Relaxed structures: amorphous Nb0.5Si0.5O1.37N0.59 on GaN

The learned potential PET-MAD made the insulator by melting and quenching. DFT then relaxed each cell, the stacks only partly.

A periodic stack with two interfaces, and hydrogen caps where the channel is cut (Ga120H18N146Nb20O60Si20), relaxed in r2SCAN:
384
Lattice="9.5674 5.5237 0 -9.5674 5.5237 0 0 0 47.0718" pbc="T T T"
Ga -6.373 5.481 0.001
Ga 0.011 5.549 0.006
Ga -1.582 8.313 0.03
Ga -4.767 2.758 0.146
Ga -1.564 2.774 0.087
Ga 6.406 5.539 0.109
Ga -3.176 5.56 0.07
Ga 0.04 11.019 0.084
N 3.168 1.851 0.507
N -1.579 4.621 0.648
N 4.772 4.622 0.575
N 0.017 7.409 0.638
N 3.19 7.365 0.63
N -0.008 1.812 0.671
N -3.17 1.853 0.715
N -4.754 4.615 0.655
N 1.578 4.606 0.671
N 7.981 4.613 0.682
N -3.188 7.408 0.661
N 1.621 10.086 0.674
Ga 3.181 1.847 2.535
Ga -3.184 1.844 2.644
Ga 0.004 1.838 2.607
Ga -4.782 4.609 2.614
Ga -1.587 4.609 2.604
Ga 1.59 4.602 2.592
Ga 4.773 4.605 2.57
Ga -3.19 7.379 2.601
Ga 0.009 7.376 2.58
Ga 3.176 7.361 2.583
Ga -1.589 10.125 2.621
Ga 1.6 10.11 2.601
N 0 0 3.237
N -4.784 2.762 3.237
N -1.595 2.762 3.237
N 1.595 2.762 3.237
N 4.784 2.762 3.237
N -6.378 5.524 3.237
N -3.189 5.524 3.237
N 0 5.524 3.237
N 3.189 5.524 3.237
N 6.378 5.524 3.237
N -1.595 8.286 3.237
N 1.595 8.286 3.237
Ga 0 0 5.194
Ga -4.784 2.762 5.194
Ga -1.595 2.762 5.194
Ga 1.595 2.762 5.194
Ga 4.784 2.762 5.194
Ga -6.378 5.524 5.194
Ga -3.189 5.524 5.194
Ga 0 5.524 5.194
Ga 3.189 5.524 5.194
Ga 6.378 5.524 5.194
Ga -1.595 8.286 5.194
Ga 1.595 8.286 5.194
N -3.189 1.841 5.835
N 0 1.841 5.835
N 3.189 1.841 5.835
N -7.973 4.603 5.835
N -4.784 4.603 5.835
N -1.595 4.603 5.835
N 1.595 4.603 5.835
N 4.784 4.603 5.835
N 7.973 4.603 5.835
N -3.189 7.365 5.835
N 0 7.365 5.835
N 3.189 7.365 5.835
Ga -3.189 1.841 7.791
Ga 0 1.841 7.791
Ga 3.189 1.841 7.791
Ga -7.973 4.603 7.791
Ga -4.784 4.603 7.791
Ga -1.595 4.603 7.791
Ga 1.595 4.603 7.791
Ga 4.784 4.603 7.791
Ga 7.973 4.603 7.791
Ga -3.189 7.365 7.791
Ga 0 7.365 7.791
Ga 3.189 7.365 7.791
N 0 0 8.432
N -4.784 2.762 8.432
N -1.595 2.762 8.432
N 1.595 2.762 8.432
N 4.784 2.762 8.432
N -6.378 5.524 8.432
N -3.189 5.524 8.432
N 0 5.524 8.432
N 3.189 5.524 8.432
N 6.378 5.524 8.432
N -1.595 8.286 8.432
N 1.595 8.286 8.432
Ga 0 0 10.389
Ga -4.784 2.762 10.389
Ga -1.595 2.762 10.389
Ga 1.595 2.762 10.389
Ga 4.784 2.762 10.389
Ga -6.378 5.524 10.389
Ga -3.189 5.524 10.389
Ga 0 5.524 10.389
Ga 3.189 5.524 10.389
Ga 6.378 5.524 10.389
Ga -1.595 8.286 10.389
Ga 1.595 8.286 10.389
N -3.189 1.841 11.029
N 0 1.841 11.029
N 3.189 1.841 11.029
N -7.973 4.603 11.029
N -4.784 4.603 11.029
N -1.595 4.603 11.029
N 1.595 4.603 11.029
N 4.784 4.603 11.029
N 7.973 4.603 11.029
N -3.189 7.365 11.029
N 0 7.365 11.029
N 3.189 7.365 11.029
H -3.189 1.841 12.049
H 0 1.841 12.049
H 3.189 1.841 12.049
H -7.973 4.603 12.049
H -1.595 4.603 12.049
H 4.784 4.603 12.049
H -3.189 7.365 12.049
H 0 7.365 12.049
H 3.189 7.365 12.049
H -3.189 1.841 16.009
H 0 1.841 16.009
H 3.189 1.841 16.009
H -7.973 4.603 16.009
H -1.595 4.603 16.009
H 4.784 4.603 16.009
H -3.189 7.365 16.009
H 0 7.365 16.009
H 3.189 7.365 16.009
N -3.189 1.841 17.029
N 0 1.841 17.029
N 3.189 1.841 17.029
N -7.973 4.603 17.029
N -4.784 4.603 17.029
N -1.595 4.603 17.029
N 1.595 4.603 17.029
N 4.784 4.603 17.029
N 7.973 4.603 17.029
N -3.189 7.365 17.029
N 0 7.365 17.029
N 3.189 7.365 17.029
Ga 0 0 17.669
Ga -4.784 2.762 17.669
Ga -1.595 2.762 17.669
Ga 1.595 2.762 17.669
Ga 4.784 2.762 17.669
Ga -6.378 5.524 17.669
Ga -3.189 5.524 17.669
Ga 0 5.524 17.669
Ga 3.189 5.524 17.669
Ga 6.378 5.524 17.669
Ga -1.595 8.286 17.669
Ga 1.595 8.286 17.669
N 0 0 19.626
N -4.784 2.762 19.626
N -1.595 2.762 19.626
N 1.595 2.762 19.626
N 4.784 2.762 19.626
N -6.378 5.524 19.626
N -3.189 5.524 19.626
N 0 5.524 19.626
N 3.189 5.524 19.626
N 6.378 5.524 19.626
N -1.595 8.286 19.626
N 1.595 8.286 19.626
Ga -3.189 1.841 20.266
Ga 0 1.841 20.266
Ga 3.189 1.841 20.266
Ga -7.973 4.603 20.266
Ga -4.784 4.603 20.266
Ga -1.595 4.603 20.266
Ga 1.595 4.603 20.266
Ga 4.784 4.603 20.266
Ga 7.973 4.603 20.266
Ga -3.189 7.365 20.266
Ga 0 7.365 20.266
Ga 3.189 7.365 20.266
N -3.189 1.841 22.223
N 0 1.841 22.223
N 3.189 1.841 22.223
N -7.973 4.603 22.223
N -4.784 4.603 22.223
N -1.595 4.603 22.223
N 1.595 4.603 22.223
N 4.784 4.603 22.223
N 7.973 4.603 22.223
N -3.189 7.365 22.223
N 0 7.365 22.223
N 3.189 7.365 22.223
Ga 0 0 22.863
Ga -4.784 2.762 22.863
Ga -1.595 2.762 22.863
Ga 1.595 2.762 22.863
Ga 4.784 2.762 22.863
Ga -6.378 5.524 22.863
Ga -3.189 5.524 22.863
Ga 0 5.524 22.863
Ga 3.189 5.524 22.863
Ga 6.378 5.524 22.863
Ga -1.595 8.286 22.863
Ga 1.595 8.286 22.863
N 0 0 24.82
N -4.784 2.762 24.82
N -1.595 2.762 24.82
N 1.595 2.762 24.82
N 4.784 2.762 24.82
N -6.378 5.524 24.82
N -3.189 5.524 24.82
N 0 5.524 24.82
N 3.189 5.524 24.82
N 6.378 5.524 24.82
N -1.595 8.286 24.82
N 1.595 8.286 24.82
Ga -4.785 4.627 25.433
Ga 6.377 7.349 25.402
Ga 3.19 7.361 25.415
Ga 0.019 1.836 25.468
Ga 3.187 1.843 25.482
Ga -1.609 4.62 25.451
Ga 1.586 4.596 25.456
Ga 4.806 4.612 25.475
Ga 7.958 4.599 25.506
Ga -0.016 7.349 25.47
Ga -3.174 7.365 25.484
Ga 1.59 10.128 25.463
N -4.818 4.658 27.342
N 6.386 7.357 27.324
N 3.194 1.847 27.447
N -1.661 4.604 27.419
N 1.585 4.58 27.39
N -0.016 7.275 27.428
N 3.211 7.344 27.36
N -3.142 7.374 27.431
N 1.554 10.09 27.429
N 0.025 1.847 27.483
N 4.853 4.643 27.45
N 7.939 4.598 27.462
Ga -1.613 2.758 27.813
Ga -4.772 2.81 27.855
Ga 3.198 5.49 27.937
Ga 1.6 8.215 27.914
Ga -4.739 8.304 27.968
Ga -0.027 5.412 28.106
Ga -6.403 5.488 28.069
Ga -1.546 8.275 28.148
Ga -0.028 11.024 28.099
Ga 1.636 2.791 28.173
Ga -3.259 5.529 28.154
Ga 6.423 5.611 28.232
O -4.486 3.061 29.603
O 1.54 7.813 29.75
O -0.185 4.708 29.837
O 3.088 5.304 29.764
O -4.672 8.265 29.849
O 9.267 5.358 29.9
N -6.633 5.588 29.936
N -3.476 5.769 29.99
N 1.764 2.875 30.115
N 6.662 6.307 30.065
N -1.305 8.201 30.094
Si 5.651 7.557 30.714
Si 0.273 8.291 30.739
O -0.732 2.189 30.814
Si 0.277 3.463 30.795
Si 8.231 6.179 30.842
Nb -6.351 7.293 30.81
Nb -3.125 7.677 30.967
Nb 2.565 6.413 31.104
Si -7.148 4.894 31.465
N 4.141 7.207 31.487
O -3.09 3.103 31.647
O 1.125 9.421 31.598
Nb -3.831 4.866 31.655
O 0.453 6.919 31.692
O -2.031 6.098 31.979
O -4.627 6.945 32.012
O -7.412 6.397 32.119
O -3.146 9.211 32.1
N -5.697 4.39 32.222
N 0.215 4.174 32.392
O 8.121 5.54 32.362
Si -0.506 5.784 32.435
O 2.55 5.745 32.875
O 5.844 6.259 33.143
Si 6.776 4.91 33.155
Nb 4.066 6.716 33.696
N -3.711 4.773 33.897
Si 0.309 3.361 33.997
Si -5.442 4.437 33.954
O -0.549 6.314 33.952
O 1.16 2.016 34.334
O -1.308 3.249 34.342
N 3.644 8.37 34.466
O -6.414 5.598 34.575
N 6.388 4.284 34.715
O 3.626 2.713 34.82
Si -2.506 4.178 34.918
O 0.943 4.46 35.03
Si 2.564 1.501 35.127
Si 0.174 5.856 35.305
N 3.884 5.831 35.424
Nb 4.796 4.04 35.632
O -1.314 5.185 36.026
N 1.099 7.06 35.977
O -3.341 3.456 36.097
Nb 2.84 7.301 36.451
N -7.145 6.783 36.833
N -6.124 3.642 37.146
N 4.641 2.96 37.591
N 4.764 4.392 37.611
Nb -4.157 3.787 37.748
Si -1.299 5.296 37.746
O -1.82 6.836 37.798
Si 3.003 2.361 37.993
Nb -7.051 5.075 38.111
O -4.452 5.662 38.054
O 2.677 6.312 38.124
O 0.218 5.297 38.226
O 2.146 3.687 38.252
O 7.667 5.881 38.271
O 5.358 7.492 38.269
N 0.752 10.04 38.288
O -2.259 4.209 38.377
Nb 5.837 5.628 38.706
Nb -3.361 7.414 38.688
Si 1.748 5.155 38.773
N -2.801 9.166 38.926
Nb -0.922 9.984 39.205
O -6.517 6.918 39.313
O -6.285 4.481 39.864
O 1.864 5.212 40.391
O -2.837 6.799 40.424
O -0.72 8.447 40.432
O 8.624 5.728 40.642
N 5.362 5.78 40.556
O -0.482 5.878 41.105
Nb -6.351 5.778 41.25
Si -1.43 7.188 41.168
Si 0.884 5.221 41.688
N -8.047 6.358 41.798
Si -0.08 0.342 41.954
O -5.051 7.05 42.074
O 0.704 3.742 42.312
Nb 5.13 5.911 42.348
O 3.977 4.424 42.783
N -6.452 4.599 42.788
O -1.748 7.454 42.756
O 0.027 9.884 42.787
O 1.377 6.159 42.932
O 3.819 7.321 42.924
O 6.702 4.681 42.99
O 6.347 7.304 43.152
N -0.531 1.111 43.394
O -1.629 4.56 43.355
Nb 4.177 2.701 43.521
Nb -0.3 3.033 43.839
Nb -7.901 5.675 43.915
O 2.745 1.737 44.147
Nb 3.383 8.726 44.109
Nb -1.411 10.079 44.105
Nb -1.652 6.161 44.209
Si 1.544 6.313 44.548
Si -3.131 1.867 44.733
N 1.843 7.959 45.016
O 2.737 5.434 45.224
N -0.022 5.934 45.205
O -4.524 8.415 45.156
O -1.605 8.563 45.231
O -1.932 2.798 45.301
N 0.778 2.978 45.257
O -6.436 4.901 45.321
O -3.084 5.874 45.324
O 6.75 5.865 45.331
O 5.026 8.069 45.317
O 0.207 10.682 45.337
Ga 1.608 8.291 46.939
Ga 1.52 2.802 46.967
Ga 3.141 5.52 47.027
Ga -4.761 8.295 46.991

A periodic stack with two interfaces, and hydrogen caps where the channel is cut (Ga120H18N146Nb20O60Si20), relaxed in r2SCAN:
384
Lattice="9.5674 5.5237 0 -9.5674 5.5237 0 0 0 47.0624" pbc="T T T"
Ga -1.643 2.797 0.003
Ga -3.229 5.5 0.034
Ga 3.151 5.472 0
Ga -0.031 0.031 0.122
Ga -6.439 5.516 0.078
Ga 6.316 5.521 0.155
Ga -1.591 8.226 0.169
N -0.051 1.879 0.638
N 3.142 1.854 0.552
N -4.847 4.567 0.631
N -1.576 4.644 0.573
N 3.137 7.362 0.602
N -1.616 10.106 0.637
N -3.212 1.877 0.675
N 1.564 4.586 0.655
N 4.736 4.55 0.722
N -3.194 7.322 0.708
N 0.029 7.353 0.653
N 1.562 10.127 0.681
Ga -3.192 1.858 2.608
Ga -0.002 1.862 2.588
Ga 3.178 1.856 2.551
Ga -4.793 4.592 2.593
Ga -1.581 4.616 2.558
Ga 1.589 4.601 2.573
Ga 4.766 4.59 2.624
Ga 7.97 4.602 2.619
Ga -3.198 7.358 2.629
Ga 0.018 7.352 2.592
Ga 3.181 7.365 2.563
Ga 1.595 10.117 2.62
N 0 0 3.237
N -4.784 2.762 3.237
N -1.595 2.762 3.237
N 1.595 2.762 3.237
N 4.784 2.762 3.237
N -6.378 5.524 3.237
N -3.189 5.524 3.237
N 0 5.524 3.237
N 3.189 5.524 3.237
N 6.378 5.524 3.237
N -1.595 8.286 3.237
N 1.595 8.286 3.237
Ga 0 0 5.194
Ga -4.784 2.762 5.194
Ga -1.595 2.762 5.194
Ga 1.595 2.762 5.194
Ga 4.784 2.762 5.194
Ga -6.378 5.524 5.194
Ga -3.189 5.524 5.194
Ga 0 5.524 5.194
Ga 3.189 5.524 5.194
Ga 6.378 5.524 5.194
Ga -1.595 8.286 5.194
Ga 1.595 8.286 5.194
N -3.189 1.841 5.835
N 0 1.841 5.835
N 3.189 1.841 5.835
N -7.973 4.603 5.835
N -4.784 4.603 5.835
N -1.595 4.603 5.835
N 1.595 4.603 5.835
N 4.784 4.603 5.835
N 7.973 4.603 5.835
N -3.189 7.365 5.835
N 0 7.365 5.835
N 3.189 7.365 5.835
Ga -3.189 1.841 7.792
Ga 0 1.841 7.792
Ga 3.189 1.841 7.792
Ga -7.973 4.603 7.792
Ga -4.784 4.603 7.792
Ga -1.595 4.603 7.792
Ga 1.595 4.603 7.792
Ga 4.784 4.603 7.792
Ga 7.973 4.603 7.792
Ga -3.189 7.365 7.792
Ga 0 7.365 7.792
Ga 3.189 7.365 7.792
N 0 0 8.432
N -4.784 2.762 8.432
N -1.595 2.762 8.432
N 1.595 2.762 8.432
N 4.784 2.762 8.432
N -6.378 5.524 8.432
N -3.189 5.524 8.432
N 0 5.524 8.432
N 3.189 5.524 8.432
N 6.378 5.524 8.432
N -1.595 8.286 8.432
N 1.595 8.286 8.432
Ga 0 0 10.389
Ga -4.784 2.762 10.389
Ga -1.595 2.762 10.389
Ga 1.595 2.762 10.389
Ga 4.784 2.762 10.389
Ga -6.378 5.524 10.389
Ga -3.189 5.524 10.389
Ga 0 5.524 10.389
Ga 3.189 5.524 10.389
Ga 6.378 5.524 10.389
Ga -1.595 8.286 10.389
Ga 1.595 8.286 10.389
N -3.189 1.841 11.029
N 0 1.841 11.029
N 3.189 1.841 11.029
N -7.973 4.603 11.029
N -4.784 4.603 11.029
N -1.595 4.603 11.029
N 1.595 4.603 11.029
N 4.784 4.603 11.029
N 7.973 4.603 11.029
N -3.189 7.365 11.029
N 0 7.365 11.029
N 3.189 7.365 11.029
H -3.189 1.841 12.049
H 0 1.841 12.049
H 3.189 1.841 12.049
H -7.973 4.603 12.049
H -1.595 4.603 12.049
H 4.784 4.603 12.049
H -3.189 7.365 12.049
H 0 7.365 12.049
H 3.189 7.365 12.049
H -3.189 1.841 16.009
H 0 1.841 16.009
H 3.189 1.841 16.009
H -7.973 4.603 16.009
H -1.595 4.603 16.009
H 4.784 4.603 16.009
H -3.189 7.365 16.009
H 0 7.365 16.009
H 3.189 7.365 16.009
N -3.189 1.841 17.029
N 0 1.841 17.029
N 3.189 1.841 17.029
N -7.973 4.603 17.029
N -4.784 4.603 17.029
N -1.595 4.603 17.029
N 1.595 4.603 17.029
N 4.784 4.603 17.029
N 7.973 4.603 17.029
N -3.189 7.365 17.029
N 0 7.365 17.029
N 3.189 7.365 17.029
Ga 0 0 17.669
Ga -4.784 2.762 17.669
Ga -1.595 2.762 17.669
Ga 1.595 2.762 17.669
Ga 4.784 2.762 17.669
Ga -6.378 5.524 17.669
Ga -3.189 5.524 17.669
Ga 0 5.524 17.669
Ga 3.189 5.524 17.669
Ga 6.378 5.524 17.669
Ga -1.595 8.286 17.669
Ga 1.595 8.286 17.669
N 0 0 19.626
N -4.784 2.762 19.626
N -1.595 2.762 19.626
N 1.595 2.762 19.626
N 4.784 2.762 19.626
N -6.378 5.524 19.626
N -3.189 5.524 19.626
N 0 5.524 19.626
N 3.189 5.524 19.626
N 6.378 5.524 19.626
N -1.595 8.286 19.626
N 1.595 8.286 19.626
Ga -3.189 1.841 20.266
Ga 0 1.841 20.266
Ga 3.189 1.841 20.266
Ga -7.973 4.603 20.266
Ga -4.784 4.603 20.266
Ga -1.595 4.603 20.266
Ga 1.595 4.603 20.266
Ga 4.784 4.603 20.266
Ga 7.973 4.603 20.266
Ga -3.189 7.365 20.266
Ga 0 7.365 20.266
Ga 3.189 7.365 20.266
N -3.189 1.841 22.223
N 0 1.841 22.223
N 3.189 1.841 22.223
N -7.973 4.603 22.223
N -4.784 4.603 22.223
N -1.595 4.603 22.223
N 1.595 4.603 22.223
N 4.784 4.603 22.223
N 7.973 4.603 22.223
N -3.189 7.365 22.223
N 0 7.365 22.223
N 3.189 7.365 22.223
Ga 0 0 22.863
Ga -4.784 2.762 22.863
Ga -1.595 2.762 22.863
Ga 1.595 2.762 22.863
Ga 4.784 2.762 22.863
Ga -6.378 5.524 22.863
Ga -3.189 5.524 22.863
Ga 0 5.524 22.863
Ga 3.189 5.524 22.863
Ga 6.378 5.524 22.863
Ga -1.595 8.286 22.863
Ga 1.595 8.286 22.863
N 0 0 24.82
N -4.784 2.762 24.82
N -1.595 2.762 24.82
N 1.595 2.762 24.82
N 4.784 2.762 24.82
N -6.378 5.524 24.82
N -3.189 5.524 24.82
N 0 5.524 24.82
N 3.189 5.524 24.82
N 6.378 5.524 24.82
N -1.595 8.286 24.82
N 1.595 8.286 24.82
Ga -0.016 1.84 25.421
Ga -0.009 7.359 25.398
Ga -3.186 1.849 25.472
Ga -4.769 4.612 25.47
Ga -1.595 4.615 25.498
Ga 1.592 4.626 25.474
Ga 4.766 4.612 25.496
Ga 7.965 4.603 25.451
Ga -6.356 7.352 25.465
Ga -3.176 7.366 25.51
Ga 3.217 7.364 25.477
Ga 1.594 10.103 25.469
N -0.048 7.354 27.268
N -0.001 1.845 27.381
N -3.145 1.878 27.413
N -1.593 4.634 27.436
N 1.576 4.577 27.449
N 4.72 4.642 27.423
N 7.957 4.65 27.396
N -4.733 4.683 27.391
N 3.313 7.39 27.425
N 1.577 10.02 27.419
N -6.35 7.329 27.485
N -3.133 7.422 27.508
Ga 1.604 2.744 27.768
Ga -0.003 0.005 27.973
Ga 6.351 5.564 28.011
Ga 1.591 8.06 27.951
Ga -1.478 8.368 28.027
Ga -4.695 2.843 28.075
Ga -1.58 2.805 28.055
Ga 4.813 2.829 28.125
Ga -6.389 5.442 28.071
Ga -3.15 5.584 28.137
Ga -0.007 5.625 28.197
Ga 3.11 5.591 28.232
O 1.488 6.509 29.197
O -4.32 3.285 29.815
O -9.279 5.613 29.768
O 6.259 5.556 29.82
O -1.197 5.889 29.774
O -0.56 8.5 29.764
O -1.283 3.011 29.854
N -6.493 4.953 29.898
N 5.014 3.082 29.979
O -4.038 5.9 30.14
O 3.613 5.43 30.155
Si 5.081 4.712 30.538
Si -4.976 4.509 30.631
Nb 1.375 9.865 30.583
Si -0.999 7.228 30.722
O 2.275 8.102 30.918
O 0.96 4.607 30.982
Si -3.969 7.377 30.98
Nb -0.789 3.964 31.337
Nb 1.948 6.292 31.268
O -2.417 7.585 31.394
O 0.15 6.917 31.801
O 5.451 4.79 32.118
O 2.083 2.2 32.211
N -5.054 4.349 32.306
N -7.996 4.865 32.345
O -4.797 7.373 32.349
O -2.151 4.719 32.424
O 8.659 5.6 32.364
O -0.371 2.595 32.481
O -3.167 2.056 32.62
Nb 6.883 5.88 32.86
O 2.711 5.949 32.981
Nb 0.683 1.062 33.056
Si -6.462 4.753 33.141
Si 3.409 2.165 33.154
Nb -3.36 3.933 33.789
O 3.483 3.513 34.043
N -6.584 6.261 34.007
O 0.629 4.794 34.305
N 2.855 9.25 34.465
Nb 2.472 5.047 34.702
O 0.099 0.992 34.791
N 6.98 5.705 34.787
N -4.141 5.209 34.874
N -1.792 3.383 34.981
O 5.218 7.916 34.975
Si 5.731 6.457 35.635
O 1.903 6.7 35.642
O 4.208 5.845 35.682
Nb 3.303 7.989 35.657
Nb -0.357 4.068 35.82
Nb -5.809 5.563 35.822
O 1.873 3.725 36.197
Nb -1.133 0.85 36.429
O -7.467 6.452 36.539
O -5.019 6.986 36.907
N -5.894 3.865 36.984
O -1.018 5.323 37.037
Si 1.741 2.374 37.131
O 0.022 2.451 37.116
N 6.528 6.714 37.139
N -0.468 10.767 37.638
O -3.241 3.749 37.94
O 2.617 2.571 38.468
Si -6.217 4.053 38.642
Nb -2.203 5.069 38.585
N -2.991 6.831 38.69
O 1.751 9.434 38.696
Nb -5.1 7.27 38.76
Nb 5.919 7.445 38.898
O -0.591 8.408 38.9
Si 0.203 9.83 38.911
O 6.549 3.834 39.109
N -5.569 5.569 39.311
Si -2.083 8.064 39.392
O 5.001 5.856 39.489
N 4.314 8.474 39.578
O -0.733 4.35 39.681
O -2.239 2.09 40.035
Si 5.535 4.508 40.198
O 0.168 10.52 40.414
N 4.354 3.28 40.478
O -3.122 4.749 40.457
O -1.913 7.647 40.957
O 1.685 1.504 41.126
Nb -5.052 4.299 41.056
Nb -1.53 3.635 41.244
N -6.824 4.497 41.332
O 6.575 4.941 41.364
Si -8.201 5.464 41.423
Nb 2.794 3.011 41.667
O -1.323 5.274 42.261
Si -1.623 6.839 42.289
O -3.097 2.915 42.416
N -0.227 2.867 42.475
N 2.256 4.371 42.767
Si 6.661 5.356 42.913
O -5.954 7.335 42.966
O -0.359 7.577 43.021
N -4.691 4.768 43.068
O -8.555 5.352 43.066
O 5.139 5.931 43.162
O -2.951 6.989 43.279
O 7.855 6.311 43.385
O -2.591 9.487 43.677
Nb -0.335 2.042 44.068
Nb -3.574 3.479 44.127
Nb -5.092 6.246 44.154
Si 1.777 4.684 44.414
Si -2.9 8.151 44.443
Si -8.233 4.803 44.574
Si 0.099 7.434 44.564
Si 4.657 6.119 44.699
N 1.172 3.11 45.046
N 0.507 5.851 45.042
O -1.795 2.928 45.143
O -6.706 5.398 45.132
N 4.772 7.866 45.07
N 1.155 8.697 45.079
N 3.217 5.348 45.172
O -3.59 5.108 45.298
N -4.32 7.833 45.254
O -1.474 7.829 45.329
O 0.277 0.265 45.357
O 5.951 5.527 45.476
Ga 1.522 2.8 46.903
Ga 0.063 5.534 46.915
Ga 4.734 8.236 46.997
Ga -4.768 8.279 47.028
Ga 1.567 8.316 46.984
